Relaxed point defects in InLu3N4 (P2/c)

Each is one defect in a periodic cell, named by the atoms that it adds and removes. Nearby atoms may have rearranged, and its site needn't be the most stable one. Unless it was free, the lattice is the bulk crystal's, which may come from another functional.

One N vacancy (In8Lu24N31, charge +3), relaxed in r2SCAN:
63
Lattice="-3.8432 6.6849 -5.4678 -3.8432 -6.6849 -5.4678 -11.535 0 0.0041" pbc="T T T"
Lu -11.069 -0.823 -9.555
In -13.927 0.863 -9.58
Lu -16.73 -0.93 -9.466
In -8.305 0.859 -9.469
N -7.16 -0.811 -8.256
N -15.867 -2.542 -8.226
N -10.084 -2.527 -8.232
N -12.961 -0.84 -8.208
N -15.896 0.85 -8.237
N -10.129 0.844 -8.194
N -12.974 2.548 -8.18
N -7.193 2.516 -8.22
Lu -14.948 -4.067 -6.927
Lu -6.247 0.834 -6.852
Lu -9.103 -4.18 -6.845
Lu -12.009 -2.517 -6.836
Lu -6.275 -2.502 -6.821
In -9.153 -0.858 -6.812
In -14.871 -0.823 -6.815
Lu -12.007 0.823 -6.84
Lu -14.882 2.469 -6.824
Lu -9.145 2.489 -6.826
Lu -12.008 4.194 -6.835
Lu -6.265 4.192 -6.822
N -8.141 -5.846 -5.483
N -11.095 -4.173 -5.49
N -5.248 -4.17 -5.498
N -11.077 -0.839 -5.459
N -5.304 -0.841 -5.479
N -13.914 0.845 -5.466
N -8.143 0.835 -5.481
N -11.061 2.547 -5.49
N -5.29 2.545 -5.498
N -11.119 5.87 -5.452
N -5.26 5.867 -5.477
N -13.92 -2.576 -5.442
N -8.159 -2.534 -5.445
N -8.158 4.149 -5.447
N -13.927 4.188 -5.448
Lu -7.229 -4.175 -4.086
Lu -10.059 -2.475 -4.118
Lu -4.316 -2.493 -4.104
Lu -12.979 -0.805 -4.117
Lu -7.181 -0.832 -4.134
In -10.08 0.864 -4.1
In -4.322 0.856 -4.104
Lu -12.986 2.478 -4.131
Lu -7.186 2.515 -4.131
Lu -10.049 4.196 -4.141
Lu -4.316 4.206 -4.102
Lu -12.904 -4.072 -4.016
N -12.029 -2.547 -2.769
N -6.248 -2.527 -2.762
N -9.145 -0.805 -2.695
N -3.33 -0.837 -2.744
N -11.998 0.831 -2.698
N -6.281 0.841 -2.732
N -9.144 2.517 -2.681
N -3.356 2.544 -2.713
In -11.114 -0.963 -1.46
Lu -8.022 0.83 -1.461
In -5.259 -0.862 -1.378
Lu -2.401 0.833 -1.367

One N vacancy (In8Lu24N31, charge +1), loosely relaxed in r2SCAN:
63
Lattice="-3.8432 6.6849 -5.4678 -3.8432 -6.6849 -5.4678 -11.535 0 0.0041" pbc="T T T"
Lu -11.055 -0.817 -9.562
In -13.938 0.861 -9.576
In -8.138 0.85 -9.601
Lu -16.782 -0.892 -9.51
N -15.867 -2.544 -8.215
N -10.1 -2.538 -8.225
N -7.164 -0.854 -8.213
N -12.965 -0.838 -8.199
N -15.887 0.846 -8.224
N -10.099 0.839 -8.219
N -12.964 2.545 -8.183
N -7.184 2.541 -8.191
Lu -14.926 -4.135 -6.887
Lu -6.239 0.827 -6.855
Lu -9.124 2.478 -6.855
Lu -9.121 -4.185 -6.843
Lu -12.021 -2.516 -6.828
Lu -6.273 -2.509 -6.825
In -14.885 -0.831 -6.825
In -9.138 -0.843 -6.844
Lu -12.002 0.83 -6.845
Lu -14.885 2.502 -6.833
Lu -12.009 4.184 -6.837
Lu -6.249 4.199 -6.82
N -8.156 -5.845 -5.477
N -11.083 -4.164 -5.491
N -5.272 -4.144 -5.514
N -11.076 -0.834 -5.466
N -5.3 -0.838 -5.471
N -13.906 0.84 -5.47
N -8.134 0.839 -5.485
N -11.054 2.54 -5.496
N -5.286 2.534 -5.498
N -5.359 5.826 -5.471
N -11.109 5.855 -5.458
N -13.927 -2.563 -5.433
N -8.167 -2.539 -5.44
N -8.178 4.136 -5.445
N -13.926 4.153 -5.427
Lu -7.2 -4.186 -4.1
Lu -10.081 -2.466 -4.096
Lu -4.316 -2.492 -4.099
Lu -12.969 -0.804 -4.098
Lu -7.191 -0.833 -4.125
In -10.081 0.857 -4.109
In -4.323 0.857 -4.105
Lu -12.986 2.496 -4.122
Lu -7.19 2.507 -4.122
Lu -10.069 4.2 -4.121
Lu -4.339 4.206 -4.106
Lu -12.931 -4.101 -4.045
N -6.247 -2.534 -2.761
N -12.017 -2.535 -2.749
N -9.095 -0.828 -2.74
N -3.34 -0.83 -2.745
N -6.286 0.837 -2.73
N -12.036 0.854 -2.727
N -9.137 2.523 -2.699
N -3.371 2.539 -2.715
In -5.271 -0.866 -1.371
Lu -8.08 0.818 -1.434
Lu -2.411 0.833 -1.368
In -11.045 -0.806 -1.335

One N vacancy (In8Lu24N31, charge -1), loosely relaxed in r2SCAN:
63
Lattice="-3.8432 6.6849 -5.4678 -3.8432 -6.6849 -5.4678 -11.535 0 0.0041" pbc="T T T"
In -8.016 0.914 -9.651
Lu -11.036 -0.808 -9.557
In -13.954 0.855 -9.575
Lu -16.817 -0.885 -9.538
N -15.868 -2.531 -8.234
N -10.11 -2.54 -8.225
N -7.163 -0.871 -8.187
N -12.97 -0.845 -8.199
N -15.901 0.847 -8.226
N -10.102 0.857 -8.202
N -12.983 2.529 -8.175
N -7.164 2.618 -8.04
In -9.121 -0.838 -6.865
Lu -12.013 4.171 -6.857
Lu -14.929 -4.212 -6.836
Lu -9.124 -4.177 -6.839
Lu -12.025 -2.521 -6.823
Lu -6.248 -2.504 -6.832
In -14.892 -0.851 -6.827
Lu -12.009 0.825 -6.841
Lu -6.247 0.855 -6.85
Lu -14.882 2.515 -6.81
Lu -9.109 2.497 -6.845
Lu -6.223 4.233 -6.817
N -8.187 -5.852 -5.466
N -11.116 -4.193 -5.498
N -5.392 -4.112 -5.529
N -8.18 -2.542 -5.486
N -11.08 -0.842 -5.467
N -5.272 -0.843 -5.478
N -13.919 0.824 -5.495
N -8.137 0.842 -5.478
N -11.052 2.525 -5.489
N -5.284 2.535 -5.473
N -11.12 5.85 -5.467
N -13.935 -2.563 -5.446
N -13.921 4.091 -5.422
N -8.184 4.17 -5.423
N -5.353 5.839 -5.446
Lu -7.196 -4.187 -4.111
Lu -10.059 -2.473 -4.104
Lu -4.312 -2.518 -4.11
Lu -12.97 -0.806 -4.09
Lu -7.174 -0.827 -4.138
In -10.086 0.841 -4.114
In -4.31 0.86 -4.111
Lu -12.977 2.495 -4.102
Lu -7.195 2.514 -4.119
Lu -10.08 4.183 -4.111
Lu -4.321 4.221 -4.103
Lu -12.958 -4.101 -4.004
N -8.995 -0.92 -2.854
N -6.232 -2.549 -2.762
N -12.13 0.869 -2.77
N -12 -2.502 -2.75
N -3.364 -0.835 -2.75
N -6.288 0.84 -2.748
N -9.154 2.515 -2.694
N -3.382 2.52 -2.716
In -5.274 -0.866 -1.372
Lu -8.106 0.789 -1.449
Lu -2.414 0.838 -1.374
In -10.944 -0.719 -1.31

One N vacancy (In8Lu24N31, charge +2, atomic moments summing to 0.5 μB), loosely relaxed in r2SCAN:
63
Lattice="-3.8432 6.6849 -5.4678 -3.8432 -6.6849 -5.4678 -11.535 0 0.0041" pbc="T T T"
Lu -11.062 -0.824 -9.557
In -13.933 0.86 -9.579
Lu -16.76 -0.902 -9.495
In -8.25 0.857 -9.51
N -15.866 -2.541 -8.225
N -10.09 -2.533 -8.225
N -12.958 -0.833 -8.201
N -7.165 -0.831 -8.23
N -15.892 0.848 -8.228
N -10.121 0.842 -8.202
N -12.967 2.543 -8.184
N -7.192 2.528 -8.207
Lu -14.928 -4.101 -6.906
Lu -6.243 0.832 -6.85
Lu -9.108 -4.189 -6.848
Lu -12.017 -2.513 -6.833
Lu -6.266 -2.506 -6.825
In -9.146 -0.851 -6.825
In -14.881 -0.827 -6.823
Lu -12.007 0.829 -6.832
Lu -14.88 2.478 -6.831
Lu -9.133 2.484 -6.837
Lu -12.01 4.188 -6.836
Lu -6.255 4.194 -6.825
N -8.145 -5.848 -5.478
N -11.081 -4.162 -5.491
N -5.256 -4.161 -5.503
N -11.076 -0.838 -5.46
N -5.306 -0.838 -5.474
N -13.913 0.842 -5.466
N -8.14 0.836 -5.48
N -11.052 2.548 -5.491
N -5.285 2.542 -5.5
N -8.165 4.149 -5.452
N -5.299 5.849 -5.474
N -11.111 5.858 -5.455
N -13.925 -2.562 -5.437
N -8.159 -2.537 -5.446
N -13.93 4.173 -5.44
Lu -7.215 -4.178 -4.095
Lu -10.065 -2.472 -4.11
Lu -4.32 -2.487 -4.103
Lu -12.977 -0.802 -4.11
Lu -7.19 -0.832 -4.124
In -10.081 0.862 -4.103
In -4.325 0.857 -4.102
Lu -12.982 2.485 -4.131
Lu -7.187 2.515 -4.13
Lu -10.053 4.201 -4.124
Lu -4.326 4.205 -4.1
Lu -12.923 -4.097 -4.042
N -12.023 -2.548 -2.765
N -6.249 -2.532 -2.758
N -9.125 -0.816 -2.713
N -3.336 -0.834 -2.744
N -12.013 0.84 -2.709
N -6.286 0.843 -2.734
N -9.134 2.522 -2.692
N -3.355 2.541 -2.716
In -11.094 -0.914 -1.425
In -5.27 -0.856 -1.378
Lu -8.051 0.825 -1.443
Lu -2.405 0.832 -1.368

One Lu vacancy (In8Lu23N32, charge -3), loosely relaxed in r2SCAN:
63
Lattice="-3.8432 6.6849 -5.4678 -3.8432 -6.6849 -5.4678 -11.535 0 0.0041" pbc="T T T"
Lu -11.053 -0.829 -9.573
Lu -16.82 -0.744 -9.57
In -14.017 0.898 -9.572
In -8.084 0.899 -9.574
N -15.869 -2.559 -8.241
N -10.084 -2.535 -8.242
N -12.922 -0.836 -8.229
N -7.176 -0.826 -8.207
N -10.134 0.835 -8.192
N -12.978 2.538 -8.192
N -15.807 0.709 -8.096
N -7.327 2.538 -8.098
Lu -9.094 -4.202 -6.865
Lu -6.234 0.877 -6.91
Lu -14.938 2.488 -6.907
Lu -6.225 4.133 -6.897
Lu -14.851 -4.194 -6.775
Lu -12.031 -2.545 -6.773
Lu -6.224 -2.49 -6.837
In -14.896 -0.86 -6.835
In -9.133 -0.853 -6.837
Lu -12.045 0.812 -6.833
Lu -9.161 2.484 -6.818
Lu -12.038 4.196 -6.837
N -13.987 -5.972 -5.573
N -10.931 -4.146 -5.583
N -8.128 -5.847 -5.486
N -5.277 -4.144 -5.488
N -8.144 -2.539 -5.455
N -14.003 -2.405 -5.549
N -11.081 -0.857 -5.467
N -5.349 -0.837 -5.454
N -8.169 0.84 -5.459
N -13.897 0.872 -5.459
N -11.072 2.539 -5.485
N -5.289 2.538 -5.511
N -11.081 5.852 -5.467
N -13.926 4.128 -5.431
N -8.177 4.148 -5.433
N -5.336 5.847 -5.446
Lu -7.206 -4.19 -4.109
Lu -10.161 -2.541 -4.104
Lu -4.251 -2.542 -4.103
Lu -12.976 -0.903 -4.106
Lu -7.209 -0.829 -4.104
In -10.101 0.833 -4.071
In -4.308 0.829 -4.139
Lu -12.972 2.509 -4.105
Lu -7.204 2.504 -4.109
Lu -10.108 4.21 -4.074
Lu -4.307 4.208 -4.126
N -6.273 -2.538 -2.756
N -9.07 -0.836 -2.756
N -6.245 0.836 -2.752
N -11.943 -2.401 -2.654
N -3.328 -0.859 -2.739
N -12.054 0.869 -2.75
N -9.115 2.537 -2.696
N -3.341 2.54 -2.728
In -11.056 -0.855 -1.366
In -5.283 -0.856 -1.375
Lu -2.367 0.813 -1.378
Lu -8.182 0.872 -1.299

One In vacancy (In7Lu24N32, charge -3), relaxed in r2SCAN:
63
Lattice="-3.8432 6.6849 -5.4678 -3.8432 -6.6849 -5.4678 -11.535 0 0.0041" pbc="T T T"
Lu -16.875 -0.79 -9.581
Lu -10.982 -0.792 -9.558
In -13.931 0.852 -9.571
N -15.844 -2.538 -8.241
N -10.088 -2.523 -8.227
N -7.104 -0.915 -8.169
N -12.985 -0.843 -8.184
N -15.885 0.844 -8.21
N -12.988 2.543 -8.171
N -10.251 0.85 -8.113
N -7.17 2.608 -8.12
In -9.095 -0.794 -6.93
Lu -6.297 0.827 -6.918
Lu -9.11 2.442 -6.898
Lu -14.906 -4.239 -6.775
Lu -9.093 -4.184 -6.842
Lu -12.009 -2.506 -6.831
Lu -6.234 -2.51 -6.839
In -14.929 -0.87 -6.831
Lu -12.043 0.824 -6.816
Lu -14.925 2.504 -6.83
Lu -12.005 4.18 -6.843
Lu -6.247 4.174 -6.839
N -13.767 -5.834 -5.558
N -5.316 -4.078 -5.56
N -8.133 -5.841 -5.462
N -11.033 -4.141 -5.503
N -5.294 -0.825 -5.464
N -8.146 0.839 -5.484
N -11.079 2.539 -5.473
N -5.278 2.529 -5.492
N -11.03 5.841 -5.491
N -5.375 5.767 -5.511
N -13.925 -2.55 -5.44
N -8.165 -2.529 -5.448
N -11.095 -0.846 -5.447
N -13.938 0.843 -5.448
N -8.172 4.147 -5.435
N -13.926 4.161 -5.445
Lu -13.033 -4.221 -4.107
Lu -7.14 -4.222 -4.101
Lu -4.318 -2.591 -4.106
Lu -10.086 -2.492 -4.103
Lu -12.991 -0.842 -4.073
Lu -7.178 -0.843 -4.13
In -10.087 0.844 -4.102
In -4.319 0.859 -4.104
Lu -12.985 2.517 -4.079
Lu -7.192 2.516 -4.126
Lu -10.086 4.19 -4.103
Lu -4.318 4.291 -4.104
N -6.243 -2.552 -2.767
N -12.004 -2.53 -2.757
N -9.076 -0.845 -2.761
N -6.238 0.844 -2.757
N -3.346 -0.825 -2.747
N -12.029 0.838 -2.718
N -9.099 2.54 -2.731
N -3.363 2.53 -2.719
In -5.244 -0.871 -1.374
Lu -8.133 0.824 -1.391
In -11.078 -0.795 -1.273
Lu -2.342 0.825 -1.293

One In vacancy (In7Lu24N32, charge -2, atomic moments summing to 0.8 μB), relaxed in r2SCAN:
63
Lattice="-3.8432 6.6849 -5.4678 -3.8432 -6.6849 -5.4678 -11.535 0 0.0041" pbc="T T T"
Lu -16.863 -0.789 -9.592
In -13.931 0.854 -9.57
Lu -10.998 -0.79 -9.544
N -15.849 -2.539 -8.234
N -10.086 -2.524 -8.228
N -7.115 -0.925 -8.161
N -12.977 -0.843 -8.19
N -15.888 0.844 -8.208
N -12.987 2.544 -8.172
N -10.246 0.85 -8.115
N -7.161 2.617 -8.12
In -9.111 -0.798 -6.916
Lu -6.281 0.822 -6.898
Lu -9.122 2.44 -6.89
Lu -14.89 -4.244 -6.784
Lu -9.096 -4.184 -6.838
Lu -12.01 -2.505 -6.83
Lu -6.234 -2.504 -6.842
In -14.92 -0.87 -6.836
Lu -12.047 0.823 -6.815
Lu -14.918 2.504 -6.836
Lu -12.006 4.181 -6.842
Lu -6.252 4.175 -6.836
N -13.77 -5.837 -5.554
N -5.323 -4.067 -5.562
N -8.13 -5.841 -5.463
N -11.032 -4.142 -5.504
N -5.296 -0.835 -5.471
N -8.141 0.838 -5.487
N -11.07 2.539 -5.478
N -5.287 2.532 -5.498
N -11.038 5.841 -5.484
N -5.368 5.759 -5.522
N -13.929 -2.548 -5.44
N -8.161 -2.53 -5.447
N -11.094 -0.845 -5.447
N -13.942 0.841 -5.446
N -13.93 4.161 -5.444
N -8.165 4.151 -5.436
Lu -13.017 -4.218 -4.118
Lu -7.156 -4.218 -4.09
Lu -4.318 -2.569 -4.103
Lu -10.088 -2.488 -4.105
Lu -12.982 -0.842 -4.077
Lu -7.187 -0.843 -4.126
In -10.087 0.844 -4.103
In -4.319 0.857 -4.105
Lu -12.977 2.518 -4.085
Lu -7.197 2.516 -4.124
Lu -10.088 4.192 -4.102
Lu -4.322 4.277 -4.106
N -12.01 -2.532 -2.756
N -6.242 -2.549 -2.765
N -9.077 -0.846 -2.76
N -6.233 0.843 -2.758
N -3.344 -0.83 -2.738
N -12.033 0.838 -2.717
N -9.105 2.54 -2.728
N -3.351 2.532 -2.716
In -5.253 -0.869 -1.367
Lu -8.129 0.822 -1.394
In -11.063 -0.799 -1.29
Lu -2.357 0.825 -1.312

One interstitial N atom (In8Lu24N33, charge +1, atomic moments summing to 1.5 μB), loosely relaxed in r2SCAN:
65
Lattice="-3.8432 6.6849 -5.4678 -3.8432 -6.6849 -5.4678 -11.535 0 0.0041" pbc="T T T"
N -15.08 -0.397 -10.496
Lu -11.077 -0.808 -9.567
Lu -17.012 -0.799 -9.452
In -8.216 0.892 -9.549
In -13.849 1.034 -9.439
N -15.886 -2.504 -8.224
N -10.118 -2.52 -8.219
N -12.977 -0.808 -8.207
N -10.136 0.858 -8.187
N -12.985 2.55 -8.169
N -7.223 2.56 -8.165
N -7.248 -0.818 -8.149
N -15.943 0.896 -8.124
Lu -12.111 4.096 -6.902
Lu -14.924 -4.166 -6.809
Lu -9.153 -4.182 -6.818
Lu -12.028 -2.476 -6.817
Lu -6.28 -2.49 -6.801
In -14.932 -0.817 -6.839
In -9.15 -0.829 -6.819
Lu -12.011 0.822 -6.803
Lu -6.294 0.86 -6.788
Lu -14.959 2.497 -6.804
Lu -9.154 2.539 -6.831
Lu -6.241 4.19 -6.824
N -10.719 5.523 -5.919
N -13.952 -5.824 -5.456
N -8.157 -5.829 -5.475
N -11.076 -4.109 -5.476
N -5.303 -4.127 -5.501
N -11.088 -0.821 -5.46
N -13.925 0.867 -5.461
N -11.092 2.555 -5.48
N -5.309 2.568 -5.467
N -5.321 5.867 -5.456
N -13.94 -2.518 -5.444
N -8.18 -2.518 -5.426
N -5.324 -0.813 -5.447
N -8.182 0.861 -5.438
N -13.925 4.195 -5.425
N -8.152 4.161 -5.436
Lu -12.991 -4.172 -4.076
Lu -7.192 -4.161 -4.109
Lu -4.327 -2.481 -4.118
Lu -10.123 -2.438 -4.117
Lu -12.989 -0.806 -4.096
Lu -7.207 -0.82 -4.067
In -10.114 0.87 -4.102
In -4.324 0.898 -4.13
Lu -12.997 2.536 -4.087
Lu -7.228 2.523 -4.094
Lu -4.38 4.203 -4.073
Lu -10.101 4.171 -4.048
N -6.243 -2.558 -2.814
N -3.303 -0.815 -2.761
N -12.028 -2.515 -2.744
N -9.12 -0.826 -2.703
N -12.042 0.864 -2.728
N -6.281 0.858 -2.715
N -9.145 2.563 -2.695
N -3.379 2.556 -2.7
In -5.07 -0.799 -1.519
In -11.08 -0.833 -1.35
Lu -8.234 0.884 -1.403
Lu -2.38 0.86 -1.362

One interstitial N atom (In8Lu24N33, charge +3), loosely relaxed in r2SCAN:
65
Lattice="-3.8432 6.6849 -5.4678 -3.8432 -6.6849 -5.4678 -11.535 0 0.0041" pbc="T T T"
In -8.266 0.675 -9.728
Lu -16.816 -0.815 -9.567
In -13.887 0.848 -9.576
Lu -11.086 -0.82 -9.542
N -6.948 2.078 -8.521
N -15.867 -2.527 -8.209
N -10.084 -2.536 -8.222
N -12.941 -0.84 -8.199
N -7.194 -0.821 -8.215
N -15.873 0.842 -8.188
N -10.067 0.846 -8.19
N -12.968 2.539 -8.175
N -7.521 2.937 -7.908
Lu -11.992 -2.487 -6.856
In -14.867 -0.856 -6.858
Lu -14.882 -4.207 -6.822
Lu -9.122 -4.193 -6.831
Lu -6.259 -2.527 -6.841
In -9.135 -0.843 -6.833
Lu -12.065 0.821 -6.829
Lu -14.896 2.495 -6.841
Lu -12.043 4.194 -6.82
Lu -6.166 0.743 -6.728
Lu -9.304 2.474 -6.673
Lu -6.169 4.305 -6.731
N -13.914 -5.868 -5.495
N -8.138 -5.847 -5.468
N -5.273 -4.158 -5.47
N -11.019 -4.148 -5.513
N -5.323 -0.856 -5.475
N -11.071 -0.825 -5.46
N -13.934 0.828 -5.464
N -8.131 0.851 -5.487
N -11.09 2.548 -5.457
N -5.31 2.547 -5.518
N -5.334 5.826 -5.479
N -11.078 5.859 -5.453
N -13.921 -2.557 -5.419
N -8.157 -2.538 -5.438
N -13.936 4.148 -5.439
N -8.179 4.159 -5.418
Lu -12.772 -4.177 -4.217
Lu -4.364 -2.354 -4.199
Lu -7.188 -4.182 -4.082
Lu -10.054 -2.466 -4.109
Lu -12.961 -0.842 -4.092
Lu -7.244 -0.819 -4.084
In -10.111 0.842 -4.058
In -4.313 0.881 -4.082
Lu -12.981 2.499 -4.09
Lu -7.214 2.518 -4.096
Lu -10.113 4.224 -4.058
Lu -4.316 4.169 -4.079
N -12.031 -2.556 -2.761
N -6.244 -2.533 -2.752
N -9.09 -0.848 -2.738
N -3.349 -0.846 -2.735
N -12.043 0.826 -2.714
N -6.255 0.838 -2.744
N -9.132 2.536 -2.708
N -3.357 2.54 -2.712
In -11.008 -0.863 -1.401
In -5.296 -0.863 -1.353
Lu -8.147 0.815 -1.396
Lu -2.424 0.853 -1.386

One interstitial N atom (In8Lu24N33, charge -1), loosely relaxed in r2SCAN:
65
Lattice="-3.8432 6.6849 -5.4678 -3.8432 -6.6849 -5.4678 -11.535 0 0.0041" pbc="T T T"
Lu -11.108 -0.817 -9.561
Lu -16.873 -0.715 -9.626
In -13.944 0.877 -9.554
In -8.413 0.83 -9.449
N -15.867 -2.506 -8.212
N -10.111 -2.516 -8.212
N -7.227 -0.855 -8.15
N -12.964 -0.81 -8.182
N -15.854 0.862 -8.178
N -10.177 0.865 -8.155
N -12.987 2.573 -8.163
N -7.238 2.631 -8.073
Lu -6.275 0.869 -6.879
Lu -14.85 -4.258 -6.759
Lu -9.103 -4.149 -6.838
Lu -12.024 -2.477 -6.829
Lu -6.204 -2.47 -6.845
In -14.916 -0.843 -6.837
In -9.135 -0.849 -6.793
Lu -12.03 0.867 -6.813
Lu -14.894 2.496 -6.787
Lu -9.145 2.539 -6.802
Lu -12.032 4.234 -6.834
Lu -6.284 4.207 -6.809
N -8.171 -5.815 -5.456
N -11.081 -4.14 -5.49
N -5.359 -4.115 -5.484
N -11.082 -0.808 -5.451
N -5.294 -0.814 -5.478
N -13.921 0.865 -5.456
N -8.157 0.868 -5.47
N -11.071 2.573 -5.47
N -5.299 2.56 -5.493
N -11.033 5.879 -5.464
N -13.914 -2.484 -5.437
N -8.18 -2.522 -5.443
N -13.95 4.133 -5.415
N -8.182 4.181 -5.415
N -5.379 5.859 -5.435
N -14.257 -5.529 -4.845
Lu -7.235 -4.133 -4.105
Lu -4.316 -2.514 -4.091
Lu -10.057 -2.434 -4.097
Lu -13.007 -0.761 -4.108
Lu -7.172 -0.804 -4.134
In -10.092 0.871 -4.058
In -4.325 0.877 -4.113
Lu -7.211 2.534 -4.111
Lu -12.97 2.558 -4.075
Lu -10.131 4.217 -4.069
Lu -4.327 4.223 -4.083
Lu -12.902 -4.057 -4.043
N -6.255 -2.515 -2.754
N -9.036 -0.854 -2.821
N -6.214 0.864 -2.783
N -12.021 -2.487 -2.722
N -3.354 -0.812 -2.735
N -12.094 0.875 -2.74
N -9.109 2.577 -2.713
N -3.374 2.565 -2.699
In -11.189 -0.964 -1.429
In -5.272 -0.842 -1.368
Lu -8.037 0.845 -1.447
Lu -2.416 0.868 -1.363
N -9.968 0.486 -0.547

One interstitial N atom (In8Lu24N33, charge -3), relaxed in r2SCAN:
65
Lattice="-3.8432 6.6849 -5.4678 -3.8432 -6.6849 -5.4678 -11.535 0 0.0041" pbc="T T T"
Lu -16.83 -0.826 -9.563
Lu -11.026 -0.842 -9.567
In -13.909 0.87 -9.571
In -8.15 0.874 -9.573
N -7.204 -0.85 -8.25
N -10.081 -2.558 -8.232
N -15.822 -2.505 -8.204
N -12.916 -0.832 -8.212
N -15.857 0.82 -8.166
N -10.048 0.854 -8.241
N -7.19 2.524 -8.168
N -12.939 2.568 -8.221
In -14.877 -0.856 -6.975
Lu -9.104 2.515 -6.855
Lu -14.882 -4.191 -6.791
Lu -9.141 -4.206 -6.808
Lu -12.018 -2.527 -6.802
Lu -6.299 -2.543 -6.838
In -9.119 -0.868 -6.837
Lu -6.277 0.755 -6.802
Lu -11.927 0.853 -6.846
Lu -14.83 2.462 -6.795
Lu -6.218 4.141 -6.84
Lu -12.003 4.169 -6.827
N -5.827 -0.961 -5.567
N -13.532 1.215 -5.582
N -13.912 -5.884 -5.465
N -11.046 -4.197 -5.472
N -5.285 -4.15 -5.5
N -13.779 -2.78 -5.484
N -11.047 -0.848 -5.498
N -8.221 0.862 -5.454
N -5.281 2.491 -5.472
N -10.958 2.605 -5.486
N -11.06 5.846 -5.454
N -8.144 -5.845 -5.435
N -8.256 -2.598 -5.447
N -8.136 4.13 -5.395
N -13.93 4.2 -5.416
N -5.275 5.84 -5.43
N -15.016 -0.623 -4.953
Lu -4.344 -2.399 -4.153
Lu -13.048 -0.771 -4.168
Lu -12.976 -4.188 -4.064
Lu -7.197 -4.174 -4.107
Lu -10.121 -2.497 -4.078
Lu -7.295 -0.848 -4.104
In -10.12 0.856 -4.096
Lu -12.923 2.539 -4.092
Lu -7.227 2.492 -4.093
Lu -10.067 4.179 -4.107
Lu -4.317 4.186 -4.111
In -4.413 0.942 -4.036
N -12.02 -2.545 -2.743
N -6.28 -2.514 -2.733
N -9.18 -0.846 -2.699
N -12.042 0.836 -2.721
N -6.305 0.826 -2.709
N -9.122 2.514 -2.713
N -3.387 2.491 -2.723
N -3.322 -0.911 -2.438
In -11.076 -0.869 -1.367
Lu -8.185 0.814 -1.35
Lu -2.39 0.783 -1.368
In -5.268 -0.873 -1.345

One interstitial N atom (In8Lu24N33, charge +2, atomic moments summing to 0.8 μB), loosely relaxed in r2SCAN:
65
Lattice="-3.8432 6.6849 -5.4678 -3.8432 -6.6849 -5.4678 -11.535 0 0.0041" pbc="T T T"
In -8.316 0.684 -9.734
Lu -16.822 -0.809 -9.567
In -13.902 0.846 -9.569
Lu -11.097 -0.823 -9.546
N -7.01 1.944 -8.568
N -15.861 -2.533 -8.213
N -10.087 -2.532 -8.223
N -12.943 -0.841 -8.191
N -7.18 -0.842 -8.202
N -15.844 0.83 -8.183
N -10.096 0.854 -8.184
N -12.971 2.543 -8.171
N -7.423 2.901 -7.921
Lu -11.994 -2.489 -6.852
In -14.867 -0.859 -6.85
Lu -14.884 -4.205 -6.812
Lu -9.13 -4.191 -6.83
Lu -6.254 -2.52 -6.839
In -9.128 -0.836 -6.834
Lu -12.051 0.822 -6.826
Lu -14.89 2.497 -6.836
Lu -12.036 4.2 -6.824
Lu -6.157 0.756 -6.733
Lu -9.275 2.498 -6.702
Lu -6.164 4.304 -6.737
N -13.888 -5.866 -5.511
N -8.143 -5.841 -5.466
N -11.029 -4.147 -5.51
N -5.287 -4.148 -5.474
N -5.314 -0.856 -5.467
N -11.073 -0.828 -5.456
N -13.927 0.834 -5.456
N -8.13 0.856 -5.493
N -11.084 2.549 -5.466
N -5.3 2.548 -5.513
N -5.332 5.834 -5.471
N -11.071 5.855 -5.458
N -13.923 -2.558 -5.413
N -8.162 -2.532 -5.442
N -13.937 4.151 -5.438
N -8.179 4.166 -5.42
Lu -12.794 -4.182 -4.195
Lu -4.368 -2.372 -4.168
Lu -7.206 -4.17 -4.079
Lu -10.057 -2.468 -4.108
Lu -12.968 -0.837 -4.094
Lu -7.241 -0.82 -4.086
In -10.108 0.853 -4.07
In -4.313 0.88 -4.079
Lu -12.975 2.506 -4.089
Lu -7.217 2.519 -4.102
Lu -10.112 4.22 -4.06
Lu -4.311 4.175 -4.076
N -12.032 -2.553 -2.758
N -6.26 -2.518 -2.752
N -9.101 -0.838 -2.746
N -3.347 -0.838 -2.733
N -12.043 0.828 -2.712
N -6.254 0.843 -2.745
N -9.128 2.539 -2.71
N -3.358 2.542 -2.71
In -11.003 -0.853 -1.397
In -5.298 -0.863 -1.353
Lu -8.151 0.818 -1.393
Lu -2.431 0.857 -1.389
